Relaxed structures: Fm-3m PbSe(100) on R-3m KLaS2(10-14)

2 cells of PbSe(100) on 1 of KLaS2(10-14), with [011] along [1-210]; the film is strained by +1.0% and −1.7% in the plane and +0.3% along its normal. The learned potential PET-MAD placed the film on the substrate, for up to three pairs of terminations. DFT then relaxed up to 6 Å on each side of the interface, with the rest of the substrate held and the rest of the film rigid, and the same atoms of each slab alone.

The interface (6 K, 6 La, 16 Pb, 12 S and 16 Se atoms), relaxed in r2SCAN+rVV10:
56
Lattice="4.2719 0 0 0 8.7787 0 0 0 53.76" pbc="T T F"
S 0.001 0.869 6.913
K 2.138 7.196 6.968
La 2.136 2.693 7.155
S 4.269 4.708 7.192
S 2.134 2.88 9.954
K 4.269 0.458 10.07
La 4.27 4.882 10.054
S 2.131 6.835 10.214
S 0 4.967 12.965
K 2.136 2.542 13.122
La 2.136 6.931 13.122
S 0 0.118 13.278
S 2.136 7.046 16.026
La 0 0.232 16.182
K 0 4.621 16.182
S 2.136 2.196 16.338
S 0.001 0.347 19.077
La 2.137 2.309 19.244
K 2.138 6.694 19.217
S 0.002 4.267 19.394
S 2.138 2.429 22.172
K 0.002 8.764 22.227
La 0.002 4.424 22.293
S 2.138 6.355 22.393
Se 0.003 4.35 25.321
Pb 2.139 6.569 25.288
Pb 2.139 2.113 25.366
Se 0.003 8.752 25.408
Se 2.14 2.177 28.382
Pb 0.004 4.379 28.44
Se 2.14 6.551 28.443
Pb 0.004 8.735 28.408
Pb 2.14 2.168 31.489
Se 0.004 4.363 31.489
Pb 2.14 6.558 31.489
Se 0.004 8.752 31.489
Se 2.14 2.168 34.572
Pb 0.004 4.363 34.572
Se 2.14 6.558 34.572
Pb 0.004 8.752 34.572
Pb 2.14 2.168 37.654
Se 0.004 4.363 37.654
Pb 2.14 6.558 37.654
Se 0.004 8.752 37.654
Se 2.14 2.168 40.737
Pb 0.004 4.363 40.737
Se 2.14 6.558 40.737
Pb 0.004 8.752 40.737
Pb 2.133 2.169 43.949
Se 4.269 4.36 43.931
Pb 2.133 6.558 43.949
Se 4.269 8.749 43.931
Se 2.144 2.161 46.849
Pb 0.006 4.362 46.812
Se 2.144 6.55 46.849
Pb 0.006 8.751 46.812

The strained slab of Fm-3m PbSe(100) alone (16 Pb and 16 Se atoms), relaxed in r2SCAN+rVV10:
32
Lattice="4.2719 0 0 0 8.7787 0 0 0 34.56" pbc="T T F"
Se 0 4.36 6.545
Se 0 8.752 6.545
Pb 2.138 2.186 6.573
Pb 2.138 6.576 6.576
Pb 0.002 4.366 9.443
Pb 0.002 8.756 9.443
Se 2.136 2.17 9.459
Se 2.138 6.553 9.46
Pb 2.141 2.175 12.655
Se 0.005 4.37 12.655
Pb 2.141 6.564 12.655
Se 0.005 8.759 12.655
Se 2.141 2.175 15.738
Pb 0.005 4.37 15.738
Se 2.141 6.564 15.738
Pb 0.005 8.759 15.738
Pb 2.141 2.175 18.82
Se 0.005 4.37 18.82
Pb 2.141 6.564 18.82
Se 0.005 8.759 18.82
Se 2.141 2.175 21.903
Pb 0.005 4.37 21.903
Se 2.141 6.564 21.903
Pb 0.005 8.759 21.903
Pb 2.135 2.175 25.115
Se 4.27 4.367 25.097
Pb 2.135 6.565 25.115
Se 4.27 8.756 25.097
Se 2.146 2.167 28.015
Pb 0.007 4.369 27.978
Se 2.146 6.557 28.015
Pb 0.007 8.758 27.978
